Relaxed structures: R3m InSe(0001) on Pnma BaI2(001)

7 cells of InSe(0001) on 2 of BaI2(001), with [41-50] along [1-10]; the film is strained by −0.7% and −3.5% in the plane and +1.6% along its normal. The learned potential PET-MAD placed the film on the substrate, for up to three pairs of terminations. DFT then relaxed up to 6 Å on each side of the interface, with the rest of the substrate held and the rest of the film rigid, and the same atoms of each slab alone.

The interface (16 Ba, 32 I, 42 In and 42 Se atoms), relaxed in r2SCAN+rVV10:
132
Lattice="5.2851 8.8954 0 -5.2851 8.8954 0 0 0 60.48" pbc="T T F"
I -1.33 8.767 7.735
I 3.955 8.767 7.735
I 1.316 3.152 8.542
I 1.316 12.047 8.542
Ba -3.974 6.72 8.592
Ba 1.312 6.72 8.592
I -1.331 5.596 10.399
I -1.331 14.492 10.399
Ba -1.334 11.037 10.695
Ba 3.952 11.037 10.695
I -3.967 8.65 11.441
I 1.318 8.65 11.441
I 1.321 4.21 13.134
I 1.321 13.105 13.134
Ba -1.321 6.655 13.65
Ba -1.321 15.551 13.65
I -1.321 10.17 14.183
I 3.964 10.17 14.183
I -3.964 7.62 15.678
I 1.321 7.62 15.678
Ba 1.321 2.24 16.211
Ba 1.321 11.135 16.211
I -1.321 4.686 16.727
I -1.321 13.581 16.727
I -1.321 9.133 18.482
I 3.964 9.133 18.482
Ba -3.964 6.688 18.998
Ba 1.321 6.688 18.998
I 1.321 3.173 19.531
I 1.321 12.068 19.531
I -1.321 5.723 21.027
I -1.321 14.618 21.027
Ba -1.321 11.103 21.559
Ba 3.964 11.103 21.559
I -3.964 8.657 22.075
I 1.321 8.657 22.075
I 1.31 4.158 23.734
I 1.309 13.079 23.766
Ba -1.323 6.615 24.429
Ba -1.338 15.529 24.406
I -1.316 10.04 24.832
I 3.931 10.052 24.83
I 1.334 7.615 26.616
I -3.98 7.565 26.668
Ba -3.976 11.081 26.664
Ba 1.295 11.168 26.708
I -1.289 4.382 27.177
I -1.413 13.336 27.162
Se 1.126 4.449 30.19
Se -2.683 5.762 30.213
Se 4.138 6.995 30.155
Se 0.348 8.28 30.215
Se -3.417 9.576 30.195
Se 3.356 10.798 30.204
Se -0.34 12.036 30.303
In -1.138 4.07 31.488
In 1.913 6.593 31.492
In -1.888 7.872 31.526
In 4.899 9.103 31.502
In -2.644 11.689 31.545
In 0.38 14.249 31.528
In 1.157 10.347 31.603
In -1.131 4.048 34.289
In 1.891 6.589 34.291
In -1.888 7.867 34.309
In 4.911 9.133 34.299
In 1.143 10.399 34.344
In -2.64 11.675 34.317
In 0.377 14.219 34.306
Se 1.114 4.459 35.621
Se -2.661 5.73 35.621
Se 4.134 7.001 35.621
Se 0.359 8.271 35.621
Se -3.416 9.542 35.621
Se 3.379 10.813 35.621
Se -0.396 12.084 35.621
Se 0.353 2.335 38.771
Se -0.402 6.147 38.771
Se -4.177 7.418 38.771
Se 2.618 8.689 38.771
Se -1.157 9.96 38.771
Se 1.863 12.501 38.771
Se -1.912 13.772 38.771
In 1.131 4.468 40.085
In -2.644 5.738 40.085
In 4.151 7.009 40.085
In 0.376 8.28 40.085
In -3.399 9.551 40.085
In 3.396 10.822 40.085
In -0.379 12.092 40.085
In 1.136 4.475 42.871
In -2.639 5.745 42.871
In 4.156 7.016 42.871
In 0.381 8.287 42.871
In -3.394 9.558 42.871
In 3.401 10.828 42.871
In -0.374 12.099 42.871
Se 0.359 2.341 44.186
Se -0.396 6.153 44.186
Se -4.171 7.424 44.186
Se 2.624 8.695 44.186
Se -1.151 9.966 44.186
Se 1.869 12.507 44.186
Se -1.906 13.778 44.186
Se -1.157 4.029 47.336
Se 1.863 6.571 47.336
Se -1.912 7.842 47.336
Se 4.883 9.112 47.336
Se 1.108 10.383 47.336
Se -2.667 11.654 47.336
Se 0.353 14.195 47.336
In 0.376 2.35 48.65
In -0.379 6.162 48.65
In -4.154 7.433 48.65
In 2.641 8.703 48.65
In -1.134 9.974 48.65
In 1.886 12.516 48.65
In -1.889 13.787 48.65
In 0.375 2.349 51.438
In -0.38 6.161 51.438
In -4.155 7.432 51.438
In 2.64 8.703 51.438
In -1.135 9.974 51.438
In 1.885 12.515 51.438
In -1.89 13.786 51.438
Se -1.156 4.031 52.753
Se 1.864 6.573 52.753
Se -1.911 7.843 52.753
Se 4.884 9.114 52.753
Se 1.109 10.385 52.753
Se -2.666 11.656 52.753
Se 0.354 14.197 52.753

The strained slab of R3m InSe(0001) alone (42 In and 42 Se atoms), relaxed in r2SCAN+rVV10:
84
Lattice="5.2851 8.8954 0 -5.2851 8.8954 0 0 0 35.84" pbc="T T F"
Se 1.111 4.462 6.649
Se -2.662 5.731 6.65
Se 4.131 7.003 6.65
Se 0.355 8.272 6.649
Se -3.42 9.546 6.649
Se 3.376 10.814 6.649
Se -0.399 12.086 6.649
In -1.132 4.05 7.964
In 1.887 6.593 7.964
In -1.889 7.864 7.963
In 4.907 9.134 7.964
In 1.132 10.404 7.963
In -2.642 11.677 7.963
In 0.378 14.217 7.963
In -1.131 4.054 10.747
In 1.889 6.595 10.747
In -1.886 7.866 10.747
In 4.909 9.137 10.747
In 1.134 10.408 10.747
In -2.641 11.678 10.747
In 0.379 14.219 10.747
Se 1.112 4.463 12.059
Se -2.663 5.734 12.059
Se 4.132 7.005 12.059
Se 0.357 8.276 12.059
Se -3.418 9.546 12.059
Se 3.377 10.817 12.059
Se -0.398 12.088 12.059
Se 0.351 2.339 15.209
Se -0.404 6.152 15.209
Se -4.179 7.422 15.209
Se 2.616 8.693 15.209
Se -1.159 9.964 15.209
Se 1.861 12.505 15.209
Se -1.914 13.776 15.209
In 1.129 4.472 16.524
In -2.646 5.743 16.524
In 4.149 7.013 16.524
In 0.374 8.284 16.524
In -3.401 9.555 16.524
In 3.394 10.826 16.524
In -0.381 12.097 16.524
In 1.134 4.479 19.309
In -2.641 5.75 19.309
In 4.154 7.021 19.309
In 0.379 8.291 19.309
In -3.396 9.562 19.309
In 3.399 10.833 19.309
In -0.376 12.104 19.309
Se 0.357 2.345 20.624
Se -0.398 6.158 20.624
Se -4.173 7.428 20.624
Se 2.622 8.699 20.624
Se -1.153 9.97 20.624
Se 1.867 12.512 20.624
Se -1.908 13.782 20.624
Se -1.159 4.034 23.774
Se 1.861 6.575 23.774
Se -1.914 7.846 23.774
Se 4.881 9.117 23.774
Se 1.106 10.387 23.774
Se -2.669 11.658 23.774
Se 0.351 14.2 23.774
In 0.374 2.354 25.089
In -0.381 6.166 25.089
In -4.156 7.437 25.089
In 2.639 8.708 25.089
In -1.136 9.979 25.089
In 1.884 12.52 25.089
In -1.891 13.791 25.089
In 0.373 2.353 27.876
In -0.382 6.166 27.876
In -4.157 7.436 27.876
In 2.638 8.707 27.876
In -1.137 9.978 27.876
In 1.883 12.52 27.876
In -1.892 13.79 27.876
Se -1.158 4.035 29.191
Se 1.862 6.577 29.191
Se -1.913 7.848 29.191
Se 4.882 9.118 29.191
Se 1.107 10.389 29.191
Se -2.668 11.66 29.191
Se 0.352 14.202 29.191
